Relaxed structures from a DFT study of these cases:
- rutile TiO2 with 2 Lu for Ti and 1 O vacancy in 8 formula units; lowest arrangement found, stress-free
- anatase TiO2 with 2 Lu for Ti and 1 O vacancy in 8 formula units; lowest arrangement found, stress-free
- α-PbO2-type TiO2 with 2 Lu for Ti and 1 O vacancy in 8 formula units; lowest arrangement found, stress-free
- brookite TiO2 with 2 Lu for Ti and 1 O vacancy in 8 formula units; lowest arrangement found, stress-free

They can include metastable forms, forms that only their symmetry keeps from distorting, and reference structures, such as a clean host or a free molecule. Many lattices were held, and may come from another functional. Learned potentials proposed many of the starting structures, and made any amorphous part.

A crystal, started in the rutile structure (Lu2Ti6O15), relaxed in PBEsol with the lattice free:
{"group": "Imm2", "cell": {"a": 6.353, "b": 12.385, "c": 6.943}, "sites": [["Lu", "4d", 0, 0.2501, 0.9774], ["O", "2a", 0, 0, 0.3072], ["O", "2a", 0, 0, 0.6828], ["O", "2b", 0, 0.5, 0.3223], ["O", "4d", 0, 0.2454, 0.6645], ["O", "4d", 0, 0.2469, 0.3012], ["O", "8e", 0.1985, 0.39, 0.9934], ["O", "8e", 0.2108, 0.1118, 0.0076], ["Ti", "2a", 0, 0, 0.0463], ["Ti", "2b", 0, 0.5, 0.0611], ["Ti", "4d", 0, 0.1166, 0.5136], ["Ti", "4d", 0, 0.3553, 0.4657]]}

A crystal, started in the rutile structure (Lu2Ti6O15), relaxed in r2SCAN+rVV10 with the lattice free:
{"group": "Imm2", "cell": {"a": 6.353, "b": 12.424, "c": 6.913}, "sites": [["Lu", "4d", 0, 0.2501, 0.9783], ["O", "2a", 0, 0, 0.3061], ["O", "2a", 0, 0, 0.6849], ["O", "2b", 0, 0.5, 0.3206], ["O", "4d", 0, 0.2445, 0.6653], ["O", "4d", 0, 0.2475, 0.3021], ["O", "8e", 0.1987, 0.3899, 0.9918], ["O", "8e", 0.2111, 0.1119, 0.0086], ["Ti", "2a", 0, 0, 0.0439], ["Ti", "2b", 0, 0.5, 0.0586], ["Ti", "4d", 0, 0.1164, 0.5132], ["Ti", "4d", 0, 0.3558, 0.4672]]}

A crystal, started in the rutile structure (Lu2Ti6O15), relaxed in LDA with the lattice free:
{"group": "Imm2", "cell": {"a": 6.31, "b": 12.299, "c": 6.842}, "sites": [["Lu", "4d", 0, 0.2502, 0.9785], ["O", "2a", 0, 0, 0.3066], ["O", "2a", 0, 0, 0.6865], ["O", "2b", 0, 0.5, 0.3245], ["O", "4d", 0, 0.2452, 0.3014], ["O", "4d", 0, 0.2456, 0.6652], ["O", "8e", 0.1987, 0.3901, 0.9937], ["O", "8e", 0.2109, 0.1119, 0.0065], ["Ti", "2a", 0, 0, 0.0411], ["Ti", "2b", 0, 0.5, 0.061], ["Ti", "4d", 0, 0.1164, 0.5126], ["Ti", "4d", 0, 0.3551, 0.4661]]}

A crystal, started in the columbite structure (2 Lu, 15 O and 6 Ti atoms), loosely relaxed in PBEsol with the lattice free:
23
Lattice="0.2761 0.286 4.9835 4.863 5.158 0.5664 -4.9267 5.1948 0.0677" pbc="T T T"
O -1.035 2.201 0.475
O -1.183 7.36 0.532
O -1.213 4.789 0.604
O 3.539 4.87 0.856
O 1.275 7.61 1.179
Ti 0.414 1.165 1.298
Ti 0.059 6.106 1.367
Ti -2.362 3.611 1.471
Ti 2.447 3.526 1.628
O -3.677 4.697 2.128
O 1.174 4.748 2.184
O 1.413 2.133 2.624
O -0.91 5.922 3.016
O -1.759 3.138 3.124
O -1.393 8.489 3.179
O 4.066 5.926 3.412
Lu 0.164 4.088 3.997
Ti -2.079 6.908 4.104
Lu 0.15 9.363 4.496
O 1.362 5.854 4.692
Ti 3.038 6.603 4.747
O -3.419 5.767 4.801
O 1.648 3.008 5.199

A crystal, started in the columbite structure (2 Lu, 15 O and 6 Ti atoms), loosely relaxed in PBEsol with the lattice free:
23
Lattice="0.1435 0.4485 5.0147 5.4645 6.2305 0.5874 -4.2738 5.1686 0.3337" pbc="T T T"
O 1.616 3.179 0.355
O -2.085 5.593 0.531
O 3.837 5.004 0.608
Ti -2.434 3.873 1.21
O -0.328 7.536 1.235
Lu 0.37 1.7 1.537
Ti 2.866 3.947 1.619
Ti 1.218 7.031 2.079
O 1.647 5.228 2.284
O -1.056 3.57 2.481
O 1.68 10.942 2.713
O 2.258 8.377 2.799
O 1.7 2.615 2.961
O -0.381 9.151 3.633
O 0.047 6.478 3.737
Lu 0.417 4.337 3.827
O 4.581 7.209 3.8
Ti 3.324 8.446 4.448
Ti 0.654 10.527 4.35
Ti -1.203 7.468 4.629
O -0.906 3.047 5.12
O 2.223 10.041 5.175
O 2.317 7.438 5.488

A crystal, started in the columbite structure (2 Lu, 15 O and 6 Ti atoms), relaxed in PBEsol with the lattice free:
23
Lattice="0.1524 0.1076 5.032 4.6672 5.3058 0.2612 -4.7013 5.3335 -0.0197" pbc="T T T"
O 1.328 2.864 0.225
O 3.633 4.687 0.596
O -1.188 7.219 0.666
Ti -2.702 3.786 0.777
O -1.008 4.529 0.904
Lu 0.096 1.207 1.138
Ti 0.019 6.129 1.484
Ti 2.479 3.602 1.564
O -3.571 4.793 2.084
O 1.513 7.485 2.131
O 1.341 4.833 2.304
O 1.293 2.274 2.75
O -1.15 8.616 3.147
O -0.886 5.907 3.163
O 3.689 6.035 3.2
Ti 2.173 6.955 3.871
Ti -0.002 9.887 3.882
Lu 0.199 4.072 3.987
Ti -2.102 7.058 3.994
O 1.174 8.515 4.583
O -3.18 5.648 4.688
O -1.214 2.488 4.759
O 1.217 5.814 4.876

A crystal, started in the columbite structure (2 Lu, 15 O and 6 Ti atoms), loosely relaxed in r2SCAN+rVV10 with the lattice free:
23
Lattice="0.152 0.1098 5.0394 4.6664 5.3097 0.2635 -4.7017 5.3382 -0.0171" pbc="T T T"
O 1.332 2.876 0.218
O 3.629 4.692 0.593
O -1.191 7.222 0.678
Ti -2.706 3.788 0.792
O -1.004 4.52 0.922
Lu 0.091 1.215 1.14
Ti 0.015 6.128 1.486
Ti 2.477 3.607 1.564
O -3.567 4.803 2.091
O 1.514 7.494 2.138
O 1.343 4.839 2.312
O 1.297 2.276 2.746
O -0.888 5.915 3.173
O 3.683 6.036 3.199
O -1.148 8.625 3.153
Ti 2.177 6.958 3.881
Ti 0 9.891 3.894
Lu 0.195 4.077 3.99
Ti -2.103 7.065 4.002
O 1.169 8.525 4.603
O -3.184 5.662 4.696
O -1.212 2.49 4.759
O 1.216 5.823 4.888

A crystal, started in the columbite structure (2 Lu, 15 O and 6 Ti atoms), loosely relaxed in LDA with the lattice free:
23
Lattice="0.1384 0.0902 4.9823 4.6375 5.2348 0.2297 -4.661 5.2532 -0.0243" pbc="T T T"
O 1.311 2.83 0.213
O 3.613 4.633 0.563
O -1.185 7.128 0.639
Ti -2.67 3.727 0.746
O -0.983 4.448 0.898
Lu 0.093 1.196 1.119
Ti 2.463 3.566 1.528
Ti 0.037 6.052 1.454
O -3.53 4.722 2.061
O 1.483 7.377 2.068
O 1.362 4.809 2.312
O 1.259 2.261 2.715
O -0.883 5.81 3.121
O 3.673 5.949 3.136
O -1.137 8.474 3.083
Ti 2.132 6.802 3.785
Ti 0.021 9.736 3.808
Lu 0.17 3.987 3.917
Ti -2.085 6.957 3.939
O 1.145 8.345 4.497
O -3.151 5.531 4.637
O -1.237 2.422 4.711
O 1.196 5.688 4.832

A crystal, started in the brookite structure (Lu2Ti6O15), loosely relaxed in PBEsol with the lattice free:
{"group": "P-1", "cell": {"a": 5.54, "b": 5.611, "c": 9.798, "alpha": 98.55, "beta": 94.26, "gamma": 90.56}, "sites": [["Lu", "2i", 0.3297, 0.0686, 0.8547], ["O", "1b", 0, 0, 0.5], ["O", "2i", 0.0209, 0.8444, 0.2374], ["O", "2i", 0.1458, 0.3311, 0.0057], ["O", "2i", 0.1487, 0.7171, 0.715], ["O", "2i", 0.2904, 0.414, 0.4746], ["O", "2i", 0.3433, 0.8245, 0.0043], ["O", "2i", 0.4139, 0.1317, 0.279], ["O", "2i", 0.4713, 0.6269, 0.229], ["Ti", "2i", 0.1085, 0.1347, 0.36], ["Ti", "2i", 0.171, 0.6465, 0.0958], ["Ti", "2i", 0.4373, 0.5693, 0.6482]]}

A crystal, started in the brookite structure (Lu2Ti6O15), relaxed in PBEsol with the lattice free:
{"group": "P-1", "cell": {"a": 5.068, "b": 5.209, "c": 10.072, "alpha": 94.5, "beta": 93.24, "gamma": 95.6}, "sites": [["Lu", "2i", 0.1567, 0.4198, 0.3613], ["O", "1a", 0, 0, 0], ["O", "2i", 0.0617, 0.4297, 0.8204], ["O", "2i", 0.0711, 0.9586, 0.7295], ["O", "2i", 0.2296, 0.6191, 0.5596], ["O", "2i", 0.3019, 0.114, 0.4712], ["O", "2i", 0.3952, 0.6966, 0.0288], ["O", "2i", 0.4099, 0.2065, 0.2165], ["O", "2i", 0.4255, 0.7251, 0.2754], ["Ti", "2i", 0.1533, 0.8951, 0.1516], ["Ti", "2i", 0.3652, 0.9524, 0.6197], ["Ti", "2i", 0.4147, 0.5079, 0.8594]]}

A crystal, started in the brookite structure (Lu2Ti6O15), loosely relaxed in r2SCAN+rVV10 with the lattice free:
{"group": "P-1", "cell": {"a": 5.059, "b": 5.202, "c": 10.089, "alpha": 94.62, "beta": 93.14, "gamma": 95.61}, "sites": [["Lu", "2i", 0.1587, 0.4201, 0.3625], ["O", "1a", 0, 0, 0], ["O", "2i", 0.0583, 0.4345, 0.8232], ["O", "2i", 0.0699, 0.962, 0.7296], ["O", "2i", 0.2312, 0.6183, 0.5612], ["O", "2i", 0.3004, 0.112, 0.4711], ["O", "2i", 0.4025, 0.7009, 0.0295], ["O", "2i", 0.4116, 0.2051, 0.2164], ["O", "2i", 0.4271, 0.7236, 0.2757], ["Ti", "2i", 0.1548, 0.8944, 0.1505], ["Ti", "2i", 0.3645, 0.9546, 0.6203], ["Ti", "2i", 0.4123, 0.5093, 0.8597]]}

A crystal, started in the brookite structure (Lu2Ti6O15), loosely relaxed in LDA with the lattice free:
{"group": "P-1", "cell": {"a": 5.017, "b": 5.158, "c": 9.991, "alpha": 94.58, "beta": 93.27, "gamma": 95.54}, "sites": [["Lu", "2i", 0.1577, 0.42, 0.3616], ["O", "1a", 0, 0, 0], ["O", "2i", 0.0581, 0.4317, 0.8209], ["O", "2i", 0.0705, 0.959, 0.7295], ["O", "2i", 0.2315, 0.6158, 0.5608], ["O", "2i", 0.3003, 0.1119, 0.4704], ["O", "2i", 0.3975, 0.6987, 0.0289], ["O", "2i", 0.4112, 0.2053, 0.2167], ["O", "2i", 0.4279, 0.7243, 0.2756], ["Ti", "2i", 0.1561, 0.8947, 0.1512], ["Ti", "2i", 0.3652, 0.9524, 0.6201], ["Ti", "2i", 0.4126, 0.5084, 0.859]]}
